Relaxed structures: P63/mmc BN(0001) on Fddd BaAu2P4(011)

14 cells of BN(0001) on 1 of BaAu2P4(011), with [5-4-10] along [100]; the film is strained by +2.9% and −1.6% in the plane and +0.7% along its normal. The learned potential PET-MAD placed the film on the substrate, for up to three pairs of terminations. DFT then relaxed up to 6 Å on each side of the interface, with the rest of the substrate held and the rest of the film rigid, and the same atoms of each slab alone.

The strained slab of P63/mmc BN(0001) alone (84 B and 84 N atoms), relaxed in r2SCAN+rVV10:
168
Lattice="6.5177 0 0 0 11.8011 0 0 0 30.24" pbc="T T F"
B 1.994 0.01 6.768
N 0.587 0.297 6.768
B 4.322 0.854 6.768
N 2.915 1.14 6.768
B 0.132 1.696 6.768
N 5.242 1.983 6.768
B 2.46 2.539 6.768
N 1.052 2.826 6.768
B 4.788 3.382 6.768
N 3.38 3.669 6.768
B 0.598 4.225 6.768
N 5.708 4.512 6.768
B 2.925 5.068 6.768
N 1.518 5.355 6.768
B 5.253 5.911 6.768
N 3.846 6.198 6.768
B 1.063 6.754 6.768
N 6.173 7.041 6.768
B 3.391 7.597 6.768
N 1.983 7.884 6.768
B 5.718 8.44 6.768
N 4.311 8.727 6.768
B 1.529 9.283 6.768
N 0.121 9.569 6.768
B 3.857 10.126 6.768
N 2.449 10.412 6.768
B 6.184 10.969 6.768
N 4.777 11.255 6.768
B 0.61 0.284 10.111
N 4.345 0.84 10.111
B 2.938 1.127 10.111
N 0.155 1.683 10.111
B 5.266 1.97 10.111
N 2.483 2.526 10.111
B 1.076 2.813 10.111
N 4.811 3.369 10.111
B 3.403 3.656 10.111
N 0.62 4.212 10.111
B 5.731 4.499 10.111
N 2.948 5.055 10.111
B 1.541 5.342 10.111
N 5.276 5.898 10.111
B 3.869 6.185 10.111
N 1.086 6.741 10.111
B 6.197 7.028 10.111
N 3.414 7.584 10.111
B 2.007 7.871 10.111
N 5.742 8.427 10.111
B 4.335 8.714 10.111
N 1.552 9.269 10.111
B 0.145 9.557 10.111
N 3.879 10.112 10.111
B 2.472 10.4 10.111
N 6.207 10.956 10.111
B 4.8 11.242 10.111
N 2.017 11.798 10.111
B 2.001 0.009 13.492
N 0.594 0.296 13.49
B 4.328 0.852 13.492
N 2.921 1.139 13.49
B 0.138 1.695 13.492
N 5.249 1.982 13.49
B 2.466 2.538 13.492
N 1.059 2.825 13.49
B 4.794 3.381 13.492
N 3.387 3.668 13.49
B 0.604 4.224 13.492
N 5.715 4.511 13.49
B 2.932 5.067 13.492
N 1.525 5.354 13.49
B 5.26 5.91 13.492
N 3.852 6.197 13.49
B 1.07 6.753 13.492
N 6.18 7.04 13.49
B 3.397 7.596 13.492
N 1.99 7.883 13.49
B 5.725 8.439 13.492
N 4.318 8.726 13.49
B 1.535 9.282 13.492
N 0.128 9.569 13.49
B 3.863 10.124 13.492
N 2.456 10.412 13.49
B 6.191 10.967 13.492
N 4.783 11.255 13.49
N 2.002 0.007 16.75
B 0.595 0.294 16.751
N 4.33 0.849 16.75
B 2.923 1.137 16.751
N 0.14 1.692 16.75
B 5.251 1.979 16.751
N 2.468 2.535 16.75
B 1.061 2.822 16.751
N 4.796 3.378 16.75
B 3.388 3.665 16.751
N 0.606 4.221 16.75
B 5.716 4.508 16.751
N 2.933 5.064 16.75
B 1.526 5.351 16.751
N 5.261 5.907 16.75
B 3.854 6.194 16.751
N 1.071 6.75 16.75
B 6.182 7.037 16.751
N 3.399 7.593 16.75
B 1.992 7.88 16.751
N 5.727 8.436 16.75
B 4.32 8.723 16.751
N 1.537 9.279 16.75
B 0.13 9.566 16.751
N 3.864 10.122 16.75
B 2.457 10.409 16.751
N 6.192 10.965 16.75
B 4.785 11.252 16.751
B 1.996 0.03 20.13
N 0.589 0.316 20.129
B 4.324 0.873 20.13
N 2.916 1.159 20.129
B 0.134 1.716 20.13
N 5.244 2.002 20.129
B 2.462 2.558 20.13
N 1.054 2.845 20.129
B 4.789 3.401 20.13
N 3.382 3.688 20.129
B 0.599 4.244 20.13
N 5.71 4.531 20.129
B 2.927 5.087 20.13
N 1.52 5.374 20.129
B 5.255 5.93 20.13
N 3.847 6.217 20.129
B 1.065 6.773 20.13
N 6.175 7.059 20.129
B 3.393 7.616 20.13
N 1.985 7.902 20.129
B 5.72 8.459 20.13
N 4.313 8.745 20.129
B 1.53 9.302 20.13
N 0.123 9.588 20.129
B 3.858 10.145 20.13
N 2.451 10.431 20.129
B 6.186 10.988 20.13
N 4.778 11.274 20.129
N 2.03 0.005 23.473
B 0.623 0.292 23.472
N 4.358 0.848 23.473
B 2.951 1.135 23.472
N 0.168 1.69 23.473
B 5.279 1.977 23.472
N 2.495 2.533 23.473
B 1.089 2.821 23.472
N 4.823 3.376 23.473
B 3.416 3.663 23.472
N 0.633 4.219 23.473
B 5.744 4.506 23.472
N 2.961 5.062 23.473
B 1.554 5.349 23.472
N 5.289 5.905 23.473
B 3.882 6.192 23.472
N 1.099 6.748 23.473
B 6.21 7.035 23.472
N 3.426 7.591 23.473
B 2.02 7.878 23.472
N 5.754 8.434 23.473
B 4.348 8.721 23.472
N 1.564 9.277 23.473
B 0.158 9.564 23.472
N 3.892 10.12 23.473
B 2.485 10.407 23.472
N 6.22 10.963 23.473
B 4.813 11.25 23.472
